Relaxed crystal structures

Ho4CdS7 (Cm), relaxed in r2SCAN:
{"group": "Cm", "cell": {"a": 12.624, "b": 3.803, "c": 11.533, "beta": 105.41}, "sites": [["Ho", "2a", 0, 0, 0], ["Ho", "2a", 0.104, 0, 0.4302], ["Ho", "2a", 0.308, 0, 0.2113], ["Ho", "2a", 0.6942, 0, 0.811], ["Cd", "2a", 0.8774, 0, 0.5843], ["S", "2a", 0.036, 0, 0.7836], ["S", "2a", 0.2486, 0, 0.6518], ["S", "2a", 0.3402, 0, 0.954], ["S", "2a", 0.474, 0, 0.4771], ["S", "2a", 0.659, 0, 0.057], ["S", "2a", 0.7301, 0, 0.3581], ["S", "2a", 0.9572, 0, 0.2141]]}
